Relaxed structures from a DFT study of one N2 molecule in amorphous sp²-bonded BN

They can include metastable forms, forms that only their symmetry keeps from distorting, and reference structures, such as a clean host or a free molecule. Many lattices were held, and may come from another functional. Learned potentials proposed many of the starting structures, and made any amorphous part.

A cell of the film with one added N2 (66 B and 68 N atoms), relaxed in r2SCAN+rVV10:
134
Lattice="10.9926 0.2315 -0.1493 0.2331 10.9581 -0.2662 -0.1488 -0.2657 10.8609" pbc="T T T"
N 10.699 7.448 -0.05
B 9.344 7.907 -0.001
B 8.077 1.865 0.15
N 8.097 7.145 0.147
B 8.889 10.507 0.306
B 0.135 5.81 0.418
N 3.784 8.83 0.646
B 3.034 3.279 0.701
B 5.201 8.601 0.665
B 3.047 0.851 0.779
N 3.886 2.085 0.813
N 7.779 4.631 0.751
B 8.003 6.044 1.086
N 7.847 2.193 1.511
N 3.266 4.381 1.587
B 6.721 10.501 1.618
N 8.172 10.716 1.592
B 5.022 2.03 1.73
N 0.865 5.585 1.67
N 6.106 9.134 1.724
B 3.123 9.595 1.689
B 7.883 3.584 1.807
B 2.333 5.477 1.827
N 0.155 2.187 1.925
N 3.134 0.052 1.977
N 5.562 0.656 1.95
N 2.873 6.663 2.421
B 8.1 1.122 2.462
B 4.463 4.308 2.453
N 8.363 6.29 2.478
B 4.3 0.484 2.726
N 2.266 9.055 2.673
N 0.818 1.953 2.789
N 5.125 3.039 2.785
B 1.931 7.689 2.804
B 4.22 6.727 2.885
B 9.085 5.126 3
N 4.961 5.511 3.008
B 0.309 6.064 3.018
B 6.103 8.516 3.02
N 8.436 3.867 3.092
N 10.411 5.315 3.458
N 4.814 7.92 3.456
B 7.605 6.858 3.557
N 0.791 7.283 3.617
N 8.514 1.439 3.822
B 8.968 2.835 3.938
N 7.307 8.306 3.853
N 4.421 1.098 4.046
B 2.25 9.713 3.957
B 5.076 2.403 4.155
B 5.536 5.559 4.361
N 3.611 9.953 4.487
N 6.87 5.92 4.559
B 4.17 8.551 4.585
N 1.012 9.579 4.71
B 10.409 4.691 4.765
B 0.534 8.212 4.755
B 4.38 0.001 4.941
N 9.985 3.271 4.885
B 8.904 0.701 5.053
B 7.684 8.218 5.257
N 10.318 0.883 5.504
N 5.39 2.981 5.482
N 4.574 5.355 5.489
N 8.636 7.105 5.513
B 0.652 10.678 5.631
B 10.685 2.288 5.678
B 7.761 5.923 5.662
N 5.668 10.853 5.69
B 10.007 6.938 5.786
N 4.059 7.859 5.819
N 10.454 5.539 5.91
N 10.964 8.028 5.887
B 6.963 10.286 5.862
N 8.044 0.032 6.023
B 4.533 4.042 6.048
B 3.886 6.425 6.148
N 7.062 8.902 6.36
N 0.769 2.454 6.734
N 8.1 5.026 6.715
B 5.823 2.356 6.768
B 9.531 4.862 6.823
N 1.377 0.02 6.929
B 4.411 8.681 6.956
B 8.805 10.943 7.148
B 4.588 0.166 7.166
N 3.683 3.748 7.219
B 2.479 9.9 7.175
B 1.529 1.379 7.346
N 2.966 6.155 7.262
B 0.581 8.087 7.303
N 3.929 10.044 7.279
N 1.962 8.569 7.414
N 4.778 1.552 7.531
N 6.961 2.851 7.562
B 0.553 3.619 7.622
B 6.656 8.251 7.643
B 2.758 4.76 7.69
B 3.637 2.392 7.797
B 7.629 4.146 7.759
N 10.153 4.072 7.824
N 5.277 7.989 7.909
N 9.1 9.714 7.877
B 2.672 7.412 7.999
N 8.743 1.127 8.299
N 2.478 1.727 8.398
N 1.531 4.357 8.404
N 10.891 8.186 8.476
B 10.428 9.62 8.45
B 7.698 2.079 8.592
N 7.502 7.966 8.772
B 8.536 8.91 8.959
N 8.204 4.56 9.101
B 9.702 4.569 9.096
N 11.011 10.774 9.052
B 4.741 7.661 9.207
N 3.29 7.566 9.303
B 9.487 0.542 9.462
B 2.096 1.694 9.766
B 1.129 3.998 9.775
N 7.466 2.455 9.975
B 0.321 7.912 10.04
B 1.216 10.295 10.031
N 10.777 4.745 10.101
B 6.999 7.437 10.075
B 7.672 3.857 10.257
N 5.595 7.626 10.374
B 2.759 8.312 10.42
N 1.387 8.88 10.445
N 9.006 9.033 10.39
N 1.932 2.998 10.492
N 1.921 0.439 10.575
N 8.807 0.504 10.713

A cell of the film with one added N2 (66 B and 68 N atoms), relaxed in r2SCAN+rVV10:
134
Lattice="10.9926 0.2315 -0.1493 0.2331 10.9581 -0.2662 -0.1488 -0.2657 10.8609" pbc="T T T"
N 10.7 7.452 -0.042
B 9.346 7.912 0.004
B 8.094 1.871 0.15
N 8.099 7.152 0.153
B 8.905 10.513 0.304
B 0.134 5.814 0.425
N 3.786 8.834 0.65
B 3.033 3.29 0.692
B 5.204 8.61 0.667
B 3.042 0.856 0.785
N 3.877 2.093 0.809
N 7.781 4.635 0.755
B 8.005 6.048 1.09
N 7.873 2.199 1.512
N 3.29 4.407 1.553
B 6.733 10.511 1.605
N 8.185 10.721 1.588
B 5.022 2.039 1.716
N 0.874 5.586 1.672
N 6.108 9.149 1.727
B 3.129 9.599 1.696
B 7.894 3.589 1.81
B 2.346 5.491 1.815
N 5.577 0.671 1.915
N 3.152 0.054 1.981
B 4.471 4.32 2.44
N 2.88 6.673 2.421
B 8.119 1.124 2.46
N 8.368 6.293 2.482
B 4.332 0.478 2.709
N 2.269 9.061 2.679
N 5.122 3.044 2.779
B 1.936 7.695 2.807
B 4.226 6.737 2.886
B 9.09 5.129 3.005
N 4.965 5.519 3.009
B 0.318 6.061 3.022
B 6.107 8.527 3.022
N 1.19 2.084 3.069
N 8.44 3.871 3.098
N 10.418 5.315 3.464
N 4.817 7.932 3.459
B 7.606 6.861 3.558
N 0.798 7.284 3.62
N 1.87 2.726 3.675
N 8.523 1.439 3.822
B 8.976 2.836 3.94
N 7.311 8.31 3.853
N 4.471 1.077 4.031
B 2.253 9.717 3.963
B 5.091 2.401 4.146
B 5.535 5.561 4.363
N 3.612 9.96 4.498
N 6.869 5.925 4.561
B 4.171 8.556 4.59
N 1.013 9.581 4.715
B 10.407 4.693 4.773
B 0.537 8.213 4.758
B 4.394 -0.003 4.942
N 9.981 3.272 4.897
B 8.906 0.7 5.054
B 7.686 8.22 5.258
N 10.317 0.883 5.513
N 5.38 2.977 5.481
N 4.571 5.355 5.491
N 8.636 7.107 5.515
B 0.653 10.679 5.637
B 10.673 2.289 5.699
B 7.758 5.927 5.664
N 5.67 10.854 5.704
B 10.006 6.939 5.79
N 4.058 7.859 5.822
N 10.45 5.541 5.917
N 10.966 8.027 5.889
B 6.965 10.287 5.868
N 8.045 0.032 6.023
B 4.523 4.039 6.044
B 3.884 6.424 6.151
N 7.064 8.902 6.362
N 8.094 5.029 6.717
B 5.817 2.354 6.769
N 0.756 2.453 6.755
B 9.524 4.865 6.828
N 1.379 0.022 6.933
B 4.41 8.68 6.96
B 8.808 10.942 7.147
B 4.585 0.166 7.176
N 3.672 3.746 7.217
B 2.479 9.901 7.18
N 2.965 6.156 7.266
B 0.582 8.085 7.305
N 3.928 10.043 7.286
B 1.523 1.379 7.36
N 1.962 8.569 7.418
N 4.771 1.554 7.536
N 6.957 2.851 7.563
B 0.544 3.622 7.635
B 6.658 8.251 7.646
B 2.751 4.761 7.693
B 3.629 2.393 7.801
B 7.62 4.149 7.761
N 10.144 4.079 7.832
N 5.28 7.989 7.912
N 9.104 9.713 7.873
B 2.673 7.413 8.004
N 8.745 1.127 8.298
N 2.473 1.729 8.41
N 1.525 4.362 8.414
B 10.43 9.618 8.448
N 10.892 8.182 8.478
B 7.699 2.079 8.592
N 7.505 7.968 8.775
B 8.54 8.912 8.959
N 11.017 10.771 9.046
N 8.192 4.568 9.104
B 9.69 4.578 9.102
B 4.744 7.665 9.211
N 3.293 7.569 9.307
B 9.497 0.545 9.458
B 2.084 1.695 9.777
B 1.116 4.002 9.783
N 7.473 2.456 9.976
B 0.322 7.912 10.043
B 1.215 10.293 10.035
N 10.765 4.75 10.109
B 7.002 7.443 10.079
B 7.669 3.86 10.26
N 5.599 7.634 10.378
B 2.761 8.313 10.424
N 1.388 8.879 10.447
N 9.011 9.038 10.389
N 1.909 2.997 10.504
N 1.913 0.44 10.586
N 8.828 0.512 10.714

A cell of the film with one added N2 (66 B and 68 N atoms), relaxed in r2SCAN+rVV10:
134
Lattice="10.9926 0.2315 -0.1493 0.2331 10.9581 -0.2662 -0.1488 -0.2657 10.8609" pbc="T T T"
N 8.996 0.786 -0.136
N 10.69 7.454 -0.05
B 9.336 7.914 -0.003
N 8.094 7.148 0.147
B 8.108 1.877 0.151
B 8.895 10.517 0.301
B 0.127 5.816 0.415
B 3.02 3.274 0.715
N 7.774 4.637 0.749
B 5.197 8.582 0.664
N 3.78 8.81 0.654
B 3.026 0.85 0.795
N 3.874 2.08 0.836
B 7.997 6.048 1.085
N 7.845 2.198 1.508
N 3.258 4.382 1.592
B 6.711 10.497 1.636
N 8.158 10.726 1.579
N 0.86 5.593 1.666
N 6.107 9.124 1.715
B 3.117 9.585 1.689
B 5.01 2.027 1.754
B 7.876 3.59 1.806
B 2.326 5.478 1.83
N 3.118 0.044 1.984
N 5.55 0.654 2.008
N 2.866 6.66 2.429
B 8.094 1.125 2.459
B 4.458 4.313 2.453
N 8.354 6.293 2.478
N 2.256 9.049 2.671
B 4.269 0.491 2.75
N 5.123 3.049 2.791
B 1.923 7.685 2.806
B 4.215 6.729 2.884
B 9.079 5.129 2.997
N 4.96 5.516 3.003
B 0.301 6.068 3.013
B 6.1 8.514 3.015
N 8.432 3.869 3.09
N 10.405 5.319 3.449
N 4.811 7.922 3.451
B 7.597 6.86 3.556
N 0.782 7.283 3.619
N 8.518 1.438 3.816
B 8.983 2.833 3.922
N 7.303 8.309 3.852
B 2.241 9.711 3.95
N 4.358 1.138 4.063
B 5.056 2.422 4.162
B 5.53 5.563 4.358
N 3.609 9.956 4.469
N 6.864 5.923 4.558
B 4.166 8.553 4.576
N 1.009 9.576 4.711
B 10.414 4.691 4.753
B 0.528 8.21 4.756
B 4.362 0.015 4.929
N 10.009 3.265 4.861
B 8.904 0.702 5.051
B 7.676 8.219 5.258
N 10.318 0.882 5.502
N 5.398 3.001 5.481
N 4.563 5.361 5.483
N 8.629 7.106 5.518
B 0.65 10.677 5.631
B 10.693 2.286 5.67
B 7.756 5.922 5.659
N 5.67 10.857 5.655
B 10.001 6.936 5.786
N 4.047 7.86 5.81
N 10.449 5.536 5.901
N 10.959 8.025 5.888
B 6.96 10.289 5.853
N 8.043 0.036 6.025
B 4.53 4.051 6.049
B 3.872 6.428 6.14
N 7.052 8.905 6.359
N 0.77 2.453 6.736
N 8.097 5.014 6.703
B 5.822 2.362 6.76
B 9.527 4.855 6.813
N 1.377 0.021 6.925
B 4.407 8.678 6.944
B 4.576 0.172 7.122
B 8.81 10.943 7.149
N 3.679 3.755 7.219
B 2.478 9.9 7.165
N 3.927 10.046 7.249
B 1.527 1.377 7.349
N 2.956 6.159 7.258
B 0.578 8.086 7.303
N 1.959 8.572 7.414
N 4.761 1.555 7.494
N 6.959 2.844 7.566
B 0.551 3.617 7.623
B 6.65 8.244 7.639
B 2.752 4.764 7.691
B 3.629 2.395 7.786
B 7.625 4.144 7.757
N 10.15 4.072 7.82
N 5.269 7.982 7.904
N 9.097 9.71 7.872
B 2.666 7.413 7.998
N 8.766 1.129 8.296
N 2.478 1.726 8.402
N 1.528 4.356 8.408
B 10.424 9.613 8.447
N 10.888 8.179 8.475
B 7.718 2.077 8.589
N 7.498 7.954 8.765
B 8.527 8.909 8.953
N 11.019 10.764 9.042
N 8.199 4.574 9.095
B 9.698 4.578 9.089
B 4.735 7.646 9.201
N 3.284 7.561 9.302
N 6.339 10.791 9.28
B 9.509 0.548 9.46
B 2.09 1.693 9.771
B 1.124 3.998 9.779
N 5.387 10.605 9.827
N 7.5 2.462 9.972
B 0.319 7.91 10.039
B 1.217 10.288 10.028
N 10.771 4.75 10.098
B 6.995 7.425 10.067
B 7.679 3.865 10.254
N 5.589 7.602 10.369
B 2.757 8.302 10.424
N 1.387 8.875 10.445
N 8.993 9.04 10.384
N 1.922 2.994 10.501
N 1.911 0.439 10.58

A cell of the film with one added N2 (66 B and 68 N atoms), relaxed in r2SCAN+rVV10:
134
Lattice="10.9552 0.1116 -0.0539 0.1115 10.958 -0.0725 -0.0525 -0.0723 10.4392" pbc="T T T"
B 2.261 9.929 -0.009
N 8.075 5.561 0.147
B 9.706 10.384 0.057
B 3.877 1.944 0.179
B 8.651 6.976 0.232
N 9.981 0.864 0.309
B 4.737 6.727 0.253
B 5.737 0.164 0.403
N 3.272 6.929 0.406
B 0.417 0.659 0.632
N 6.689 3.486 0.579
B 6.769 5.006 0.559
N 10.099 7.148 0.552
N 5.587 5.804 1.053
B 10.846 8.243 1.131
N 10.152 9.562 1.228
N 7.742 1.302 1.31
B 9.193 1.278 1.421
N 2.659 10.06 1.371
N 3.252 1.657 1.469
B 2.408 6.926 1.538
B 7.401 2.737 1.583
N 1.278 7.986 1.605
B 2.363 0.568 1.702
N 5.917 10.944 1.811
N 0.961 0.932 1.921
B 7.237 0.146 2.036
B 1.849 9.237 2.217
B 5.264 5.645 2.494
B 3.125 2.493 2.647
B 9.608 9.759 2.56
N 2.799 6.159 2.665
N 8.162 10.114 2.658
N 9.685 1.486 2.761
N 7.959 3.202 2.849
N 2.213 3.651 2.818
B 3.126 4.759 2.778
B 5.311 10.218 2.893
B 0.154 1.444 2.956
N 4.53 4.477 2.963
B 7.422 8.982 3.164
N 6.003 9.043 3.312
N 5.824 6.623 3.425
B 8.64 2.132 3.599
N 8.111 7.78 3.58
B 5.188 7.911 3.614
B 7.261 6.595 3.672
N 10.261 9.089 3.735
N 1.77 9.564 3.653
N 4.133 10.648 3.701
N 4.024 2.254 3.778
B 4.917 3.399 3.829
B 1.19 3.516 3.829
B 7.334 4.065 3.844
B 2.819 7.011 3.853
B 9.537 7.863 3.949
N 3.781 8.134 3.934
B 3.25 9.508 3.931
N 0.658 2.177 4.093
N 7.872 5.371 4.129
B 4.45 1.006 4.292
N 10.143 6.629 4.449
B 0.641 9.146 4.441
N 6.205 3.346 4.468
B 0.544 6.027 4.514
N 0.661 4.578 4.67
N 1.764 6.832 4.732
N 8.102 1.776 4.944
B 6.629 2.05 4.948
B 8.951 5.868 4.985
N 5.598 1.046 5.265
B 0.094 1.903 5.356
N 10.277 0.85 5.741
N 0.868 8.771 5.887
B 8.852 1.036 5.986
B 0.372 4.217 6.026
B 1.698 7.58 5.98
N 6.691 8.634 6.032
N 7.74 8.887 6.302
N 0.332 2.855 6.38
N 8.797 6.054 6.377
B 5.225 1.085 6.666
B 10.13 6.384 6.94
B 10.841 8.91 6.946
B 10.867 0.36 6.962
N 0.039 5.096 7.132
N 2.126 6.901 7.215
N 8.329 0.65 7.349
N 4.354 2.114 7.257
B 3.224 5.872 7.447
N 4.525 6.487 7.441
B 4.482 3.588 7.467
N 5.792 4.259 7.537
B 7.999 5.688 7.514
N 10.611 7.57 7.514
N 10.383 10.125 7.472
B 5.716 5.71 7.628
N 5.896 0.239 7.676
B 0.702 2.423 7.675
N 0.815 1.018 7.812
N 3.242 4.389 7.792
N 4.649 9.109 7.939
B 7.064 1.083 7.983
N 6.915 6.486 8.042
B 7.02 3.646 8.136
B 0.984 6.977 8.086
B 9.134 10.579 8.072
N 8.204 4.419 8.271
B 4.736 7.711 8.281
N 3.048 0.143 8.44
B 3.66 1.498 8.37
B 0.127 4.53 8.427
B 5.669 10.107 8.411
B 3.44 9.681 8.487
N 6.903 2.313 8.72
N 0.998 3.416 8.713
B 2.442 3.521 8.725
B 1.64 0.405 8.807
B 6.666 7.149 9.306
N 3.183 2.444 9.421
N 2.578 8.892 9.397
N 8.792 9.984 9.395
B 8.853 4.87 9.528
N 10.25 5.181 9.451
N 1.147 6.72 9.492
N 5.264 7.332 9.593
B 7.574 9.284 9.842
N 6.295 10.048 9.796
B 2.344 7.513 9.877
B 6.21 2.362 9.992
N 1.234 -0.029 10.081
B 10.856 6.325 10.07
N 7.673 7.853 10.138
N 5.166 1.378 10.325

A cell of the film with one added N2 (66 B and 68 N atoms), relaxed in r2SCAN+rVV10:
134
Lattice="10.9552 0.1116 -0.0539 0.1115 10.958 -0.0725 -0.0525 -0.0723 10.4392" pbc="T T T"
B 2.26 9.92 -0.011
N 8.057 5.559 0.111
B 9.69 10.376 0.075
B 3.868 1.926 0.173
B 4.732 6.723 0.239
B 8.631 6.977 0.195
N 9.973 0.851 0.33
B 5.727 0.134 0.387
N 3.265 6.924 0.396
N 10.078 7.166 0.512
B 0.41 0.644 0.646
N 6.679 3.474 0.576
B 6.76 5.001 0.552
N 5.593 5.822 1.059
B 10.827 8.24 1.129
N 7.728 1.275 1.327
N 10.655 3.899 1.307
N 10.126 9.552 1.25
B 9.184 1.266 1.442
N 2.658 10.045 1.368
N 3.243 1.647 1.465
B 2.404 6.925 1.533
B 7.376 2.715 1.589
N 1.262 7.976 1.601
B 2.363 0.551 1.716
N 5.923 10.856 1.79
N 0.958 0.908 1.935
B 7.235 0.107 2.05
N 10.245 4.672 1.998
B 1.84 9.227 2.212
B 5.281 5.688 2.508
B 3.151 2.495 2.637
B 9.605 9.752 2.594
N 2.82 6.174 2.664
N 8.17 10.121 2.725
N 9.681 1.485 2.779
N 2.257 3.656 2.832
B 3.158 4.775 2.791
N 7.925 3.179 2.856
B 5.319 10.223 2.931
B 0.155 1.433 2.968
N 4.563 4.513 2.988
B 7.437 9.03 3.328
N 5.838 6.676 3.435
N 6.026 9.11 3.492
B 8.626 2.122 3.61
N 1.769 9.565 3.644
B 7.261 6.625 3.736
N 8.11 7.818 3.742
B 5.204 7.955 3.683
N 4.107 10.677 3.684
N 4.065 2.268 3.751
B 4.941 3.422 3.838
B 1.234 3.507 3.84
B 7.335 4.071 3.849
N 10.274 9.091 3.763
B 2.834 7.029 3.851
N 3.784 8.16 3.947
B 3.242 9.529 3.927
B 9.551 7.873 4.022
N 0.675 2.173 4.095
N 7.881 5.379 4.117
B 4.458 1.02 4.282
B 0.653 9.152 4.447
N 6.215 3.366 4.503
B 0.572 6.023 4.517
N 10.17 6.624 4.468
N 0.705 4.574 4.67
N 1.783 6.84 4.731
N 8.098 1.779 4.958
B 6.628 2.062 4.963
B 8.967 5.862 4.977
N 5.595 1.056 5.258
B 0.104 1.904 5.358
N 10.274 0.858 5.745
N 0.895 8.784 5.891
B 8.848 1.031 5.989
B 0.402 4.214 6.019
B 1.718 7.588 5.977
N 0.35 2.854 6.381
N 8.807 6.053 6.364
B 5.214 1.079 6.654
B 10.143 6.386 6.913
B 10.854 8.909 6.937
B 10.856 0.362 6.966
N 0.057 5.102 7.106
N 4.34 2.105 7.25
N 2.134 6.901 7.21
N 8.317 0.626 7.345
B 3.219 5.861 7.431
N 4.521 6.474 7.39
B 4.468 3.579 7.462
N 5.777 4.25 7.524
B 7.991 5.688 7.482
N 10.617 7.572 7.495
N 10.372 10.115 7.459
B 5.711 5.703 7.584
N 5.887 0.225 7.651
B 0.692 2.426 7.686
N 0.792 1.019 7.831
N 3.233 4.383 7.794
N 4.636 9.094 7.9
B 7.051 1.067 7.973
N 6.906 6.498 7.986
B 7.001 3.636 8.119
B 0.987 6.978 8.07
B 9.125 10.564 8.072
N 8.183 4.414 8.236
B 4.725 7.694 8.238
N 3.032 0.133 8.43
B 3.64 1.487 8.357
B 0.121 4.544 8.403
B 5.664 10.083 8.373
B 3.433 9.67 8.468
N 6.889 2.302 8.71
N 0.984 3.429 8.718
B 2.43 3.518 8.728
B 1.626 0.398 8.814
B 6.649 7.14 9.263
N 3.17 2.429 9.415
N 10.218 5.228 9.386
N 2.582 8.888 9.391
N 8.79 9.977 9.4
B 8.829 4.886 9.479
N 1.14 6.727 9.476
N 5.246 7.304 9.555
B 7.562 9.275 9.817
N 6.285 10.034 9.764
B 2.342 7.51 9.867
B 6.201 2.348 9.986
B 10.832 6.359 10.021
N 1.224 -0.042 10.087
N 7.652 7.845 10.098
N 5.161 1.36 10.332

A cell of the film with one added N2 (66 B and 68 N atoms), relaxed in r2SCAN+rVV10:
134
Lattice="10.9552 0.1116 -0.0539 0.1115 10.958 -0.0725 -0.0525 -0.0723 10.4392" pbc="T T T"
B 2.256 9.88 -0.002
N 8.08 5.526 0.14
B 9.719 10.348 0.063
B 3.899 1.92 0.192
B 4.753 6.697 0.242
B 8.656 6.94 0.223
B 5.757 0.103 0.348
N 9.981 0.83 0.324
N 3.286 6.888 0.393
N 6.688 3.452 0.58
B 6.776 4.977 0.561
N 10.102 7.115 0.551
B 0.413 0.609 0.655
N 5.61 5.797 1.063
B 10.85 8.209 1.129
N 10.157 9.526 1.235
N 7.741 1.265 1.315
B 9.193 1.246 1.431
N 2.676 10.025 1.365
N 3.255 1.628 1.464
B 2.425 6.899 1.529
B 7.403 2.702 1.585
N 1.289 7.951 1.586
B 2.38 0.53 1.715
N 5.957 10.821 1.739
N 0.972 0.896 1.935
B 7.26 0.083 2.02
B 1.861 9.199 2.202
B 5.291 5.661 2.51
B 3.144 2.482 2.628
B 9.626 9.728 2.575
N 2.831 6.154 2.665
N 8.191 10.094 2.697
N 9.687 1.452 2.765
N 7.972 3.176 2.845
N 2.241 3.643 2.817
B 3.157 4.754 2.788
B 5.34 10.183 2.862
B 0.154 1.43 2.955
N 4.561 4.492 2.986
B 7.456 9.001 3.294
N 5.856 6.641 3.439
N 6.044 9.075 3.437
B 8.648 2.105 3.6
N 1.79 9.524 3.629
N 4.145 10.645 3.596
N 4.077 2.245 3.725
B 7.279 6.599 3.735
N 8.124 7.794 3.729
B 5.225 7.926 3.663
N 10.289 9.065 3.743
B 4.952 3.397 3.821
B 1.208 3.509 3.823
B 7.361 4.051 3.839
B 2.854 7.005 3.852
N 3.811 8.132 3.938
B 3.275 9.498 3.896
B 9.562 7.851 4.009
N 0.627 2.195 4.077
N 7.901 5.357 4.124
B 4.485 0.986 4.23
B 0.667 9.109 4.43
N 6.234 3.335 4.473
B 0.584 6.01 4.521
N 10.182 6.605 4.457
N 0.709 4.566 4.687
N 1.806 6.813 4.735
N 8.112 1.748 4.946
B 6.64 2.032 4.944
B 8.987 5.84 4.982
N 5.593 1.035 5.244
B 0.111 1.904 5.362
N 2.435 0.701 5.743
N 10.299 0.852 5.763
N 0.874 8.729 5.876
N 2.878 10.627 5.933
B 8.866 1.01 5.986
B 0.428 4.198 6.041
B 1.724 7.554 5.983
N 0.4 2.833 6.394
N 8.829 6.02 6.372
B 5.237 1.07 6.65
B 10.156 6.352 6.941
B 10.855 8.877 6.933
B 10.862 0.354 6.996
N 0.072 5.071 7.144
N 2.145 6.878 7.219
N 8.339 0.605 7.344
N 4.388 2.088 7.292
B 3.243 5.848 7.435
N 4.545 6.465 7.4
B 4.5 3.567 7.477
N 5.809 4.238 7.53
B 8.018 5.664 7.5
N 10.626 7.542 7.512
N 10.388 10.09 7.456
N 5.915 0.203 7.631
B 5.738 5.692 7.593
B 0.732 2.405 7.7
N 3.263 4.372 7.793
N 0.801 0.999 7.875
N 4.647 9.085 7.921
B 7.074 1.048 7.97
N 6.936 6.481 8.001
B 7.032 3.618 8.13
B 0.997 6.944 8.086
B 9.143 10.539 8.069
N 8.213 4.396 8.262
B 4.746 7.681 8.252
B 3.72 1.486 8.437
B 0.151 4.504 8.44
B 5.697 10.061 8.352
B 3.467 9.659 8.533
N 3.078 0.138 8.559
N 6.917 2.28 8.714
N 1.028 3.4 8.738
B 2.471 3.514 8.743
B 1.643 0.378 8.858
B 6.676 7.12 9.279
N 2.593 8.852 9.401
N 8.819 9.942 9.393
N 3.232 2.467 9.452
B 8.86 4.839 9.521
N 10.258 5.149 9.452
N 1.153 6.685 9.492
N 5.272 7.29 9.566
N 6.325 10.009 9.735
B 7.596 9.241 9.815
B 2.355 7.473 9.872
B 6.224 2.326 9.988
N 1.308 10.848 10.024
B 10.862 6.293 10.071
N 7.681 7.815 10.121
N 5.179 1.329 10.306

A cell of the film with one added N2 (66 B and 68 N atoms), relaxed in r2SCAN+rVV10:
134
Lattice="10.9552 0.1116 -0.0539 0.1115 10.958 -0.0725 -0.0525 -0.0723 10.4392" pbc="T T T"
B 2.223 9.944 -0.001
N 8.075 5.566 0.145
B 9.738 10.397 0.073
B 3.89 1.945 0.166
B 8.667 6.975 0.245
N 9.998 0.882 0.323
B 4.742 6.689 0.299
B 5.792 0.194 0.391
N 3.28 6.915 0.412
B 0.436 0.694 0.635
N 6.716 3.473 0.569
B 6.781 4.992 0.568
N 10.109 7.14 0.567
N 5.591 5.757 1.081
B 10.84 8.248 1.142
N 10.14 9.567 1.25
N 7.76 1.294 1.323
B 9.21 1.283 1.437
N 3.272 1.658 1.447
N 2.645 10.065 1.36
B 2.367 6.899 1.513
B 7.416 2.73 1.586
N 1.277 7.996 1.584
B 2.392 0.563 1.723
N 5.951 10.934 1.777
N 0.984 0.95 1.926
B 7.257 0.136 2.052
B 1.85 9.237 2.213
B 5.279 5.629 2.519
B 3.127 2.482 2.629
N 2.635 6.084 2.624
B 9.597 9.755 2.589
N 8.161 10.121 2.713
N 9.697 1.491 2.774
N 2.196 3.611 2.803
B 3.08 4.739 2.767
B 5.284 10.234 2.829
N 7.966 3.207 2.854
B 0.168 1.441 2.966
N 4.491 4.517 3.013
B 7.401 9.023 3.277
N 5.973 9.082 3.35
N 5.829 6.641 3.408
B 5.15 7.92 3.496
N 4.078 10.705 3.53
B 8.643 2.132 3.604
N 1.747 9.577 3.643
B 7.238 6.621 3.741
N 8.075 7.821 3.729
N 3.727 8.12 3.654
N 4.029 2.265 3.757
B 4.901 3.418 3.841
B 1.191 3.502 3.832
B 7.335 4.071 3.848
B 2.771 7.011 3.753
N 10.253 9.085 3.751
B 3.229 9.534 3.945
B 9.521 7.874 4.01
N 0.663 2.168 4.108
N 7.859 5.381 4.149
B 4.448 1.003 4.229
B 0.634 9.145 4.436
N 6.2 3.345 4.462
B 0.557 6.026 4.504
N 10.149 6.625 4.454
N 0.672 4.575 4.67
N 1.784 6.839 4.718
N 8.088 1.764 4.94
B 6.614 2.039 4.928
B 8.955 5.871 4.992
N 5.579 1.026 5.233
B 0.077 1.902 5.357
N 10.264 0.844 5.728
N 3.646 9.567 5.687
N 0.848 8.745 5.878
B 8.841 1.017 5.975
B 0.363 4.218 6.024
B 1.69 7.566 5.97
N 4.665 9.197 6.008
N 0.292 2.857 6.381
N 8.8 6.074 6.381
B 5.218 1.08 6.64
B 10.87 0.349 6.936
B 10.134 6.386 6.948
B 10.843 8.896 6.939
N 0.038 5.096 7.134
N 4.367 2.117 7.248
N 2.119 6.9 7.213
N 8.324 0.622 7.339
N 10.386 10.117 7.448
B 4.486 3.6 7.46
N 5.791 4.282 7.535
B 7.998 5.714 7.512
B 3.22 5.884 7.463
N 4.518 6.514 7.503
N 10.611 7.568 7.534
N 5.892 0.223 7.649
B 5.718 5.735 7.647
B 0.693 2.417 7.663
N 0.828 1.009 7.778
N 3.244 4.394 7.783
B 7.064 1.075 7.96
N 6.921 6.525 8.038
B 7.023 3.658 8.12
B 0.986 6.978 8.097
N 4.689 9.113 8.147
B 9.151 10.571 8.067
N 8.198 4.441 8.267
N 3.059 0.136 8.439
B 3.681 1.5 8.368
B 0.129 4.525 8.427
B 4.761 7.695 8.39
B 5.731 10.127 8.456
B 3.45 9.694 8.592
N 6.91 2.316 8.69
N 1.001 3.407 8.702
B 2.445 3.517 8.713
B 1.643 0.409 8.787
B 6.702 7.144 9.338
N 3.197 2.447 9.408
N 2.538 8.894 9.416
N 8.857 9.977 9.396
B 8.854 4.876 9.524
N 10.254 5.175 9.456
N 1.153 6.709 9.501
N 5.307 7.293 9.665
B 7.641 9.293 9.85
N 6.394 10.097 9.797
B 2.342 7.511 9.901
B 6.229 2.367 9.971
N 1.235 0.002 10.069
B 10.863 6.316 10.081
N 7.709 7.865 10.151
N 5.182 1.383 10.299
